Relaxed structures from a DFT study of Y in place of Hf at the 180° domain wall on (010) in polar orthorhombic (Pca21) HfO2

They can include metastable forms and reference structures, such as a clean host or a free molecule. Learned potentials proposed many of the starting structures, and made any amorphous part.

The defect with the wall at one place (Hf55O112Y, charge -1), relaxed in r2SCAN+rVV10:
168
Lattice="5.0433 5.2312 0 -5.0433 5.2312 0 -0.0003 0.0004 35.0607" pbc="T T T"
O 1.182 1.245 0.229
O 1.182 6.476 0.229
O -1.339 6.598 0.229
O 3.704 6.598 0.229
Hf -0.038 2.793 1.15
Hf -2.56 5.049 1.15
Hf 2.483 5.049 1.15
Hf -0.038 8.024 1.15
O 1.836 3.279 2.107
O -0.686 4.564 2.107
O 4.358 4.564 2.107
O 1.836 8.51 2.107
O -0.676 1.945 2.876
O -3.198 5.898 2.876
O 1.845 5.898 2.876
O -0.676 7.176 2.876
Hf -0.019 0.172 3.838
Hf -0.018 5.403 3.838
Hf -2.54 7.67 3.838
Hf 2.503 7.67 3.838
O -1.279 3.845 4.782
O -3.8 3.998 4.782
O 1.243 3.998 4.783
O -1.279 9.076 4.782
O 1.236 1.384 5.2
O -1.286 6.459 5.2
O 3.758 6.459 5.201
O 1.236 6.615 5.2
Hf -0.023 2.786 6.165
Hf -2.545 5.057 6.165
Hf 2.499 5.057 6.165
Hf -0.023 8.017 6.165
O 1.818 3.296 7.128
O -0.705 4.546 7.129
O 4.34 4.547 7.128
O 1.818 8.527 7.127
O -0.711 1.927 7.856
O -3.234 5.916 7.856
O 1.81 5.917 7.855
O -0.713 7.157 7.855
Hf -0.029 0.168 8.852
Hf -0.029 5.4 8.851
Hf -2.552 7.674 8.852
Hf 2.492 7.675 8.851
O -1.282 3.838 9.791
O -3.803 4.005 9.787
O 1.239 4.005 9.788
O -1.283 9.068 9.786
O 1.224 1.386 10.201
O -1.298 6.454 10.197
O 3.745 6.457 10.197
O 1.224 6.618 10.198
Hf -0.03 2.786 11.182
Hf -2.552 5.056 11.185
Hf 2.494 5.058 11.182
Hf -0.03 8.017 11.182
O 1.812 3.293 12.128
O -0.713 4.546 12.138
O 4.342 4.556 12.119
O 1.81 8.522 12.13
O -0.725 1.925 12.861
O -3.251 5.91 12.868
O 1.79 5.918 12.86
O -0.734 7.148 12.854
Hf -0.053 0.163 13.872
Hf -0.045 5.407 13.87
Hf -2.578 7.67 13.865
Hf 2.477 7.675 13.87
O -1.313 9.075 14.729
O -1.304 3.851 14.8
O -3.824 3.99 14.799
O 1.218 3.994 14.789
O 1.205 1.373 15.227
O -1.312 6.481 15.216
O 3.722 6.469 15.197
O 1.21 6.617 15.209
Hf -0.046 2.794 16.2
Hf 2.468 5.05 16.189
Hf -2.551 5.059 16.197
Hf -0.052 8.034 16.187
O 4.268 4.533 17.023
O -0.678 4.6 17.116
O 1.788 3.299 17.167
O 1.767 8.57 17.188
O -0.78 2.015 17.864
O -3.081 5.95 17.893
O 1.824 5.916 17.909
O -0.653 7.215 17.94
Y -0.022 0.138 18.861
Hf -0.035 5.407 18.878
Hf -2.542 7.676 18.9
Hf 2.484 7.673 18.904
O -1.275 3.877 19.826
O 1.227 3.997 19.844
O -3.762 3.922 19.922
O -1.325 9.024 19.934
O 1.282 1.408 20.317
O -1.27 6.451 20.271
O 3.712 6.548 20.35
O 1.22 6.572 20.276
Hf -0.024 2.788 21.204
Hf -2.538 5.053 21.212
Hf 2.505 5.056 21.213
Hf -0.009 8.004 21.222
O 1.832 3.304 22.217
O -0.68 4.56 22.192
O 4.38 4.568 22.197
O 1.848 8.516 22.231
O -0.651 1.962 22.993
O -3.185 5.889 22.979
O 1.85 5.894 22.975
O -0.677 7.179 22.976
Hf -0.017 0.18 23.899
Hf -0.021 5.407 23.898
Hf -2.55 7.666 23.898
Hf 2.508 7.662 23.91
O 1.204 3.867 24.86
O -1.315 3.979 24.856
O 3.726 3.976 24.85
O 1.207 9.096 24.862
O 1.238 1.372 25.314
O -1.284 6.471 25.311
O 3.761 6.467 25.318
O 1.235 6.599 25.311
Hf -0.068 2.793 26.209
Hf 2.453 5.048 26.207
Hf -2.591 5.051 26.207
Hf -0.07 8.023 26.205
O -1.944 3.281 27.188
O 3.099 3.281 27.188
O 0.578 4.56 27.192
O 0.576 9.792 27.19
O 0.556 1.95 27.962
O -1.966 5.893 27.962
O 3.076 5.892 27.963
O 0.556 7.181 27.96
Hf -0.1 0.174 28.895
Hf -0.1 5.406 28.895
Hf -2.621 7.669 28.895
Hf 2.421 7.668 28.895
O 1.168 3.851 29.86
O -1.354 3.992 29.859
O 3.69 3.991 29.859
O 1.168 9.082 29.86
O 1.158 1.234 30.289
O 1.158 6.466 30.288
O -1.363 6.609 30.289
O 3.68 6.609 30.289
Hf -0.1 2.789 31.218
Hf -2.622 5.054 31.218
Hf 2.421 5.054 31.218
Hf -0.1 8.02 31.218
O -1.967 3.283 32.186
O 3.076 3.283 32.186
O 0.554 4.561 32.186
O 0.554 9.792 32.186
O 0.558 1.951 32.959
O -1.963 5.892 32.959
O 3.08 5.892 32.959
O 0.558 7.182 32.959
Hf -0.087 0.178 33.906
Hf -0.087 5.41 33.906
Hf -2.609 7.665 33.906
Hf 2.435 7.665 33.906
O -1.309 3.861 34.835
O -3.83 3.982 34.835
O 1.213 3.982 34.835
O -1.309 9.093 34.835
